Relaxed point defects in YNb3O6 (P6322)

Each is one defect in a periodic cell, named by the atoms that it adds and removes. Nearby atoms may have rearranged, and its site needn't be the most stable one. Unless it was free, the lattice is the bulk crystal's, which may come from another functional.

One interstitial He atom (HeNb6O12Y2), relaxed in r2SCAN with the lattice free:
21
Lattice="5.029 0.0173 0.5542 2.4992 -4.3641 0.5541 3.7586 -8.0123 -10.7728" pbc="T T T"
Nb 6.061 -8.354 -10.379
Nb 6.049 -11.307 -10.192
Nb 8.601 -9.823 -10.005
O 5.119 -9.75 -9.079
O 7.587 -8.316 -8.898
O 7.576 -11.17 -8.717
Y 6.588 -9.646 -7.333
O 5.56 -5.181 -6.139
O 5.603 -8.118 -5.947
O 8.115 -6.595 -5.767
Nb 4.602 -6.564 -4.841
Nb 7.12 -5.079 -4.658
Nb 7.127 -8.002 -4.471
O 2.836 -3.531 -3.914
O 5.314 -5.06 -3.543
O 7.771 -6.442 -3.184
Y 3.464 -2 -2.314
He 5.974 -3.449 -1.946
O 1.66 -1.89 -0.893
O 4.085 -3.318 -0.534
O 6.618 -4.851 -0.157
